Relaxed structures: Pm-3m RuAl(100) on P41212 TeO2(101)

10 cells of RuAl(100) on 2 of TeO2(101), with [03-1] along [10-1]; the film is strained by +1.4% and −4.7% in the plane and +2.0% along its normal. The learned potential PET-MAD placed the film on the substrate, for up to three pairs of terminations. DFT then relaxed up to 6 Å on each side of the interface, with the rest of the substrate held and the rest of the film rigid, and the same atoms of each slab alone.

The interface (40 Al, 80 O, 40 Ru and 40 Te atoms), relaxed in r2SCAN+rVV10:
200
Lattice="0 8.9761 0 -9.5518 0 0 0 0 44.8" pbc="T T F"
O -5.684 0.232 6.941
O -0.908 0.232 6.941
Te -4.819 7.467 7.043
Te -0.043 7.467 7.043
O -8.831 5.413 7.184
O -4.055 5.413 7.184
O -5.524 2.971 7.442
O -0.748 2.971 7.442
Te -6.876 1.696 7.772
Te -2.1 1.696 7.772
O -6.179 6.709 8.121
O -1.404 6.709 8.121
O -8.517 8.15 8.53
O -3.741 8.15 8.53
Te -9.382 4.393 8.666
Te -4.606 4.393 8.666
O -7.988 3.124 8.922
O -3.212 3.124 8.922
O -6.44 1.051 9.51
O -1.664 1.051 9.51
O -7.931 5.573 9.814
O -3.155 5.573 9.814
Te -7.28 7.318 9.804
Te -2.504 7.318 9.804
Te -4.866 1.395 10.953
Te -0.091 1.395 10.953
O -8.893 7.744 11.114
O -4.117 7.744 11.114
O -5.422 3.183 11.165
O -0.646 3.183 11.165
O -5.924 5.796 11.672
O -1.148 5.796 11.672
Te -7.055 4.29 11.974
Te -2.279 4.29 11.974
O -6.008 0.507 12.178
O -1.233 0.507 12.178
O -8.396 1.86 12.597
O -3.62 1.86 12.597
Te -9.443 7.053 12.801
Te -4.667 7.053 12.801
O -8.319 5.567 13.088
O -3.543 5.567 13.088
O -7.82 8.14 13.611
O -3.044 8.14 13.611
O -6.507 3.693 13.676
O -1.731 3.693 13.676
Te -7.273 0.957 13.812
Te -2.497 0.957 13.812
Te -4.885 3.952 15.007
Te -0.109 3.952 15.007
O -8.895 1.215 15.142
O -4.119 1.215 15.142
O -5.432 5.744 15.208
O -0.656 5.744 15.208
O -5.931 8.317 15.731
O -1.155 8.317 15.731
Te -7.055 6.831 16.018
Te -2.279 6.831 16.018
O -6.008 3.049 16.221
O -1.233 3.049 16.221
O -8.396 4.401 16.641
O -3.62 4.401 16.641
Te -9.443 0.618 16.844
Te -4.667 0.618 16.844
O -8.319 8.109 17.131
O -3.543 8.109 17.131
O -7.82 1.705 17.655
O -3.044 1.705 17.655
O -6.507 6.234 17.72
O -1.731 6.234 17.72
Te -7.273 3.498 17.855
Te -2.497 3.498 17.855
Te -4.885 6.493 19.051
Te -0.109 6.493 19.051
O -8.895 3.756 19.186
O -4.119 3.756 19.186
O -5.432 8.285 19.252
O -0.656 8.285 19.252
O -5.931 1.882 19.775
O -1.155 1.882 19.775
Te -7.055 0.396 20.062
Te -2.279 0.396 20.062
O -6.008 5.59 20.265
O -1.233 5.59 20.265
O -8.396 6.942 20.685
O -3.62 6.942 20.685
Te -4.681 3.126 20.882
Te -9.427 3.212 20.906
O -8.332 1.713 21.238
O -3.526 1.673 21.233
O -3.092 4.265 21.708
O -6.527 8.767 21.739
O -7.8 4.289 21.757
O -1.754 8.782 21.778
Te -2.529 6.045 21.912
Te -7.191 6.109 21.881
Te -9.515 8.973 22.891
O -8.731 6.384 23.315
O -4.151 6.393 23.266
O -0.645 1.76 23.377
O -5.383 1.977 23.492
O -0.988 4.321 23.53
Te -4.686 0.199 23.61
O -5.834 4.623 23.807
Te -2.144 2.826 24.027
O -8.059 0.43 24.236
Te -6.88 3.135 24.184
O -1.017 8.093 24.209
O -3.248 0.931 24.734
Te -0.079 5.635 24.797
Te -4.557 5.866 25.072
O -5.454 8.362 25.132
O -8.292 4.329 25.382
O -2.806 6.526 25.456
O -3.612 4.118 25.639
O -1.288 2.9 25.802
O -6.081 2.896 25.938
O -8.36 6.65 26.121
Te -1.792 8.605 26.105
Te -8.166 0.651 26.171
Ru -4.63 3.418 27.285
Ru -2.073 4.089 27.283
Ru -6.12 8.576 27.282
Ru -0.756 1.603 27.365
Ru -8.221 5.134 27.42
Ru -3.69 0.649 27.491
Ru -9.265 7.771 27.499
Ru -7.298 2.579 27.558
Ru -5.425 6.072 27.552
Ru -2.708 6.725 27.558
Al -0.772 5.908 28.917
Al -8.341 0.656 29.032
Al -5.55 1.509 28.995
Al -2.705 2.412 28.981
Al -9.343 3.357 28.957
Al -7.326 6.952 29.016
Al -1.717 8.692 29.013
Al -6.422 4.31 29.075
Al -3.662 5.092 29.124
Al -4.446 7.805 29.076
Ru -0.738 1.536 30.448
Ru -9.331 7.79 30.448
Ru -3.597 0.65 30.495
Ru -7.427 2.458 30.483
Ru -4.573 3.291 30.51
Ru -1.701 4.198 30.465
Ru -8.393 5.147 30.455
Ru -5.504 6.042 30.537
Ru -2.596 6.895 30.525
Ru -6.443 8.717 30.49
Al -8.377 0.633 31.988
Al -5.523 1.525 32.031
Al -2.628 2.422 32.024
Al -9.329 3.327 32.001
Al -6.476 4.234 32.021
Al -3.594 5.113 32.022
Al -0.72 6.01 32.02
Al -7.431 6.927 32.017
Al -4.527 7.823 32.023
Al -1.67 8.718 32.006
Ru -3.594 0.635 33.517
Ru -0.728 1.532 33.517
Ru -7.414 2.43 33.517
Ru -4.549 3.328 33.517
Ru -1.683 4.225 33.517
Ru -8.369 5.123 33.517
Ru -5.504 6.02 33.517
Ru -2.638 6.918 33.517
Ru -9.325 7.816 33.517
Ru -6.459 8.713 33.517
Al -8.37 0.635 34.997
Al -5.504 1.533 34.997
Al -2.639 2.43 34.997
Al -9.325 3.328 34.997
Al -6.459 4.226 34.997
Al -3.594 5.123 34.997
Al -0.728 6.021 34.997
Al -7.414 6.918 34.997
Al -4.549 7.816 34.997
Al -1.683 8.714 34.997
Ru -3.594 0.635 36.552
Ru -0.728 1.533 36.552
Ru -7.415 2.43 36.552
Ru -4.549 3.328 36.552
Ru -1.683 4.226 36.552
Ru -8.37 5.123 36.552
Ru -5.504 6.021 36.552
Ru -2.639 6.918 36.552
Ru -9.325 7.816 36.552
Ru -6.459 8.714 36.552
Al -8.37 0.639 37.868
Al -5.505 1.536 37.868
Al -2.639 2.434 37.868
Al -9.326 3.331 37.868
Al -6.46 4.229 37.868
Al -3.595 5.127 37.868
Al -0.729 6.024 37.868
Al -7.415 6.922 37.868
Al -4.55 7.819 37.868
Al -1.684 8.717 37.868

The strained slab of Pm-3m RuAl(100) alone (40 Al and 40 Ru atoms), relaxed in r2SCAN+rVV10:
80
Lattice="0 8.9761 0 -9.5518 0 0 0 0 24" pbc="T T F"
Ru -3.232 0.673 6.835
Ru -0.866 1.745 6.846
Ru -8.007 5.159 6.835
Ru -5.642 6.235 6.845
Ru -7.093 2.444 6.87
Ru -4.43 3.438 6.859
Ru -1.713 4.322 6.904
Ru -2.318 6.933 6.87
Ru -9.207 7.928 6.859
Ru -6.488 8.811 6.904
Al -9.16 3.422 8.243
Al -4.383 7.91 8.243
Al -8.362 0.766 8.302
Al -5.254 1.586 8.307
Al -3.586 5.255 8.301
Al -0.478 6.074 8.305
Al -2.612 2.541 8.402
Al -6.276 4.296 8.368
Al -7.388 7.029 8.4
Al -1.501 8.783 8.368
Ru -3.453 0.682 9.811
Ru -0.621 1.675 9.795
Ru -7.272 2.486 9.774
Ru -4.436 3.429 9.839
Ru -1.566 4.342 9.767
Ru -8.229 5.17 9.811
Ru -5.398 6.163 9.795
Ru -2.496 6.973 9.774
Ru -9.213 7.917 9.838
Ru -6.342 8.829 9.767
Al -8.252 0.733 11.333
Al -5.371 1.618 11.333
Al -2.52 2.527 11.328
Al -9.198 3.418 11.336
Al -6.334 4.318 11.329
Al -3.476 5.221 11.333
Al -0.595 6.106 11.333
Al -7.296 7.015 11.328
Al -4.423 7.906 11.336
Al -1.559 8.806 11.329
Ru -3.47 0.728 12.817
Ru -0.604 1.625 12.817
Ru -7.29 2.523 12.817
Ru -4.425 3.421 12.817
Ru -1.559 4.318 12.817
Ru -8.246 5.216 12.817
Ru -5.38 6.113 12.817
Ru -2.515 7.011 12.817
Ru -9.201 7.909 12.817
Ru -6.335 8.806 12.817
Al -8.246 0.728 14.297
Al -5.38 1.626 14.297
Al -2.515 2.523 14.297
Al -9.201 3.421 14.297
Al -6.335 4.319 14.297
Al -3.47 5.216 14.297
Al -0.604 6.114 14.297
Al -7.291 7.011 14.297
Al -4.425 7.909 14.297
Al -1.56 8.807 14.297
Ru -3.47 0.728 15.852
Ru -0.604 1.626 15.852
Ru -7.291 2.523 15.852
Ru -4.425 3.421 15.852
Ru -1.56 4.319 15.852
Ru -8.246 5.216 15.852
Ru -5.38 6.114 15.852
Ru -2.515 7.011 15.852
Ru -9.201 7.909 15.852
Ru -6.335 8.807 15.852
Al -8.247 0.732 17.167
Al -5.381 1.629 17.167
Al -2.516 2.527 17.167
Al -9.202 3.424 17.167
Al -6.336 4.322 17.167
Al -3.471 5.22 17.167
Al -0.605 6.117 17.167
Al -7.291 7.015 17.167
Al -4.426 7.912 17.167
Al -1.56 8.81 17.167

The interface (40 Al, 80 O, 40 Ru and 40 Te atoms), relaxed in r2SCAN+rVV10:
200
Lattice="0 8.9761 0 -9.5518 0 0 0 0 44.8" pbc="T T F"
O -5.684 0.232 6.728
O -0.908 0.232 6.728
Te -4.819 7.467 6.83
Te -0.043 7.467 6.83
O -8.831 5.413 6.971
O -4.055 5.413 6.971
O -5.524 2.971 7.229
O -0.748 2.971 7.229
Te -6.876 1.696 7.559
Te -2.1 1.696 7.559
O -6.179 6.709 7.908
O -1.404 6.709 7.908
O -8.517 8.15 8.317
O -3.741 8.15 8.317
Te -9.382 4.393 8.453
Te -4.606 4.393 8.453
O -7.988 3.124 8.709
O -3.212 3.124 8.709
O -6.44 1.051 9.297
O -1.664 1.051 9.297
O -7.931 5.573 9.601
O -3.155 5.573 9.601
Te -7.28 7.318 9.591
Te -2.504 7.318 9.591
Te -4.866 1.395 10.74
Te -0.091 1.395 10.74
O -8.893 7.744 10.902
O -4.117 7.744 10.902
O -5.422 3.183 10.952
O -0.646 3.183 10.952
O -5.924 5.796 11.459
O -1.148 5.796 11.459
Te -7.055 4.29 11.761
Te -2.279 4.29 11.761
O -6.008 0.507 11.965
O -1.233 0.507 11.965
O -8.396 1.86 12.384
O -3.62 1.86 12.384
Te -9.443 7.053 12.588
Te -4.667 7.053 12.588
O -8.319 5.567 12.875
O -3.543 5.567 12.875
O -7.82 8.14 13.398
O -3.044 8.14 13.398
O -6.507 3.693 13.463
O -1.731 3.693 13.463
Te -7.273 0.957 13.598
Te -2.497 0.957 13.598
Te -4.885 3.952 14.794
Te -0.109 3.952 14.794
O -8.895 1.215 14.93
O -4.119 1.215 14.93
O -5.432 5.744 14.995
O -0.656 5.744 14.995
O -5.931 8.317 15.518
O -1.155 8.317 15.518
Te -7.055 6.831 15.805
Te -2.279 6.831 15.805
O -6.008 3.049 16.008
O -1.233 3.049 16.008
O -8.396 4.401 16.428
O -3.62 4.401 16.428
Te -9.443 0.618 16.631
Te -4.667 0.618 16.631
O -8.319 8.109 16.919
O -3.543 8.109 16.919
O -7.82 1.705 17.442
O -3.044 1.705 17.442
O -6.507 6.234 17.507
O -1.731 6.234 17.507
Te -7.273 3.498 17.642
Te -2.497 3.498 17.642
Te -4.885 6.493 18.838
Te -0.109 6.493 18.838
O -8.895 3.756 18.973
O -4.119 3.756 18.973
O -5.432 8.285 19.039
O -0.656 8.285 19.039
O -5.931 1.882 19.562
O -1.155 1.882 19.562
Te -7.055 0.396 19.849
Te -2.279 0.396 19.849
O -6.008 5.59 20.052
O -1.233 5.59 20.052
O -8.396 6.942 20.472
O -3.62 6.942 20.472
Te -9.453 3.17 20.674
Te -4.651 3.198 20.701
O -8.291 1.672 20.958
O -3.543 1.704 20.984
O -7.837 4.237 21.492
O -3.149 4.294 21.464
O -6.363 8.699 21.617
O -1.767 8.803 21.552
Te -7.269 6.006 21.684
Te -2.711 6.095 21.869
Te -4.774 8.902 22.815
Te -0.024 8.875 22.758
O -4.284 6.765 22.925
O -0.517 1.673 23.274
O -5.506 1.839 23.28
O -8.679 6.366 23.315
O -0.587 4.123 23.66
O -1.182 7.94 23.847
O -6.028 4.374 23.947
Te -7.063 2.703 24
O -3.09 4.64 24.044
O -7.995 0.327 24.177
Te -1.893 2.887 24.189
O -5.345 8.511 24.532
Te -0.319 5.971 24.742
Te -4.569 5.17 25.073
Te -7.183 7.99 25.363
O -7.084 2.403 25.849
O -8.583 5.048 25.842
Te -2.489 0.014 26.025
O -4.514 3.547 26.041
O -9.165 7.635 25.983
O -1.411 3.104 26.141
O -2.819 5.634 26.503
Al -2.02 4.341 27.493
Al -1.068 1.832 27.566
Al -7.605 2.554 27.555
Al -8.557 5.24 27.614
Al -0.006 7.931 27.711
Al -4.86 3.462 27.777
Al -2.9 6.922 27.76
Al -4.015 0.858 27.897
Al -6.742 8.862 27.855
Al -5.843 6.166 27.986
Ru -1.975 8.884 29.048
Ru -8.711 0.862 29.073
Ru -0.062 3.514 29.116
Ru -5.835 1.701 29.219
Ru -2.904 2.651 29.219
Ru -6.788 4.325 29.174
Ru -0.958 6.072 29.177
Ru -7.757 7.057 29.234
Ru -4.817 7.93 29.234
Ru -3.882 5.232 29.309
Al -3.875 0.791 30.717
Al -1.031 1.683 30.693
Al -7.732 2.576 30.745
Al -2.873 7.088 30.703
Al -0.103 7.994 30.675
Al -6.783 8.866 30.723
Al -4.875 3.467 30.786
Al -1.953 4.375 30.789
Al -8.637 5.251 30.771
Al -5.841 6.15 30.767
Ru -8.682 0.783 32.229
Ru -5.807 1.664 32.249
Ru -3.891 5.285 32.246
Ru -1.017 6.188 32.24
Ru -7.727 7.081 32.246
Ru -4.843 7.968 32.235
Ru -1.978 8.873 32.211
Ru -2.934 2.573 32.252
Ru -0.072 3.466 32.251
Ru -6.766 4.367 32.263
Al -3.894 0.785 33.725
Al -1.028 1.683 33.725
Al -7.715 2.581 33.725
Al -4.849 3.478 33.725
Al -1.984 4.376 33.725
Al -8.67 5.273 33.725
Al -5.804 6.171 33.725
Al -2.939 7.069 33.725
Al -0.073 7.966 33.725
Al -6.759 8.864 33.725
Ru -8.668 0.785 35.234
Ru -5.802 1.683 35.234
Ru -2.937 2.581 35.234
Ru -0.071 3.478 35.234
Ru -6.758 4.376 35.234
Ru -3.892 5.274 35.234
Ru -1.026 6.171 35.234
Ru -7.713 7.069 35.234
Ru -4.847 7.966 35.234
Ru -1.982 8.864 35.234
Al -3.892 0.786 36.728
Al -1.027 1.684 36.728
Al -7.713 2.582 36.728
Al -4.847 3.479 36.728
Al -1.982 4.377 36.728
Al -8.668 5.275 36.728
Al -5.803 6.172 36.728
Al -2.937 7.07 36.728
Al -0.071 7.967 36.728
Al -6.758 8.865 36.728
Ru -8.668 0.786 38.166
Ru -5.802 1.684 38.166
Ru -2.937 2.582 38.166
Ru -0.071 3.479 38.166
Ru -6.758 4.377 38.166
Ru -3.892 5.274 38.166
Ru -1.026 6.172 38.166
Ru -7.713 7.07 38.166
Ru -4.847 7.967 38.166
Ru -1.982 8.865 38.166

The strained slab of Pm-3m RuAl(100) alone (40 Al and 40 Ru atoms), relaxed in r2SCAN+rVV10:
80
Lattice="0 8.9761 0 -9.5518 0 0 0 0 24" pbc="T T F"
Al -6.674 0.004 6.877
Al -3.808 0.902 6.877
Al -0.943 1.799 6.877
Al -7.629 2.697 6.877
Al -4.763 3.595 6.877
Al -1.898 4.492 6.877
Al -8.584 5.39 6.877
Al -5.718 6.287 6.877
Al -2.853 7.185 6.877
Al -9.539 8.083 6.877
Ru -1.898 0.004 8.151
Ru -8.584 0.902 8.151
Ru -5.718 1.799 8.151
Ru -2.853 2.697 8.151
Ru -9.539 3.594 8.151
Ru -6.674 4.492 8.151
Ru -3.808 5.39 8.151
Ru -0.943 6.287 8.151
Ru -7.629 7.185 8.151
Ru -4.763 8.082 8.151
Al -6.674 0.004 9.716
Al -3.808 0.901 9.716
Al -0.943 1.799 9.716
Al -7.629 2.697 9.716
Al -4.763 3.594 9.716
Al -1.898 4.492 9.716
Al -8.584 5.39 9.716
Al -5.718 6.287 9.716
Al -2.853 7.185 9.716
Al -9.539 8.082 9.716
Ru -1.898 0.004 11.213
Ru -8.584 0.901 11.213
Ru -5.718 1.799 11.213
Ru -2.853 2.697 11.213
Ru -9.539 3.594 11.213
Ru -6.674 4.492 11.213
Ru -3.808 5.39 11.213
Ru -0.943 6.287 11.213
Ru -7.629 7.185 11.213
Ru -4.763 8.082 11.213
Al -6.674 0.004 12.704
Al -3.808 0.901 12.704
Al -0.943 1.799 12.704
Al -7.629 2.697 12.704
Al -4.764 3.594 12.704
Al -1.898 4.492 12.704
Al -8.584 5.389 12.704
Al -5.719 6.287 12.704
Al -2.853 7.185 12.704
Al -9.539 8.082 12.704
Ru -1.896 0.004 14.213
Ru -8.582 0.901 14.213
Ru -5.717 1.799 14.213
Ru -2.851 2.697 14.213
Ru -9.537 3.594 14.213
Ru -6.672 4.492 14.213
Ru -3.806 5.39 14.213
Ru -0.941 6.287 14.213
Ru -7.627 7.185 14.213
Ru -4.762 8.082 14.213
Al -6.672 0.005 15.707
Al -3.807 0.903 15.707
Al -0.941 1.8 15.707
Al -7.627 2.698 15.707
Al -4.762 3.595 15.707
Al -1.896 4.493 15.707
Al -8.582 5.391 15.707
Al -5.717 6.288 15.707
Al -2.851 7.186 15.707
Al -9.538 8.083 15.707
Ru -1.896 0.005 17.145
Ru -8.582 0.902 17.145
Ru -5.717 1.8 17.145
Ru -2.851 2.698 17.145
Ru -9.538 3.595 17.145
Ru -6.672 4.493 17.145
Ru -3.807 5.39 17.145
Ru -0.941 6.288 17.145
Ru -7.627 7.186 17.145
Ru -4.762 8.083 17.145
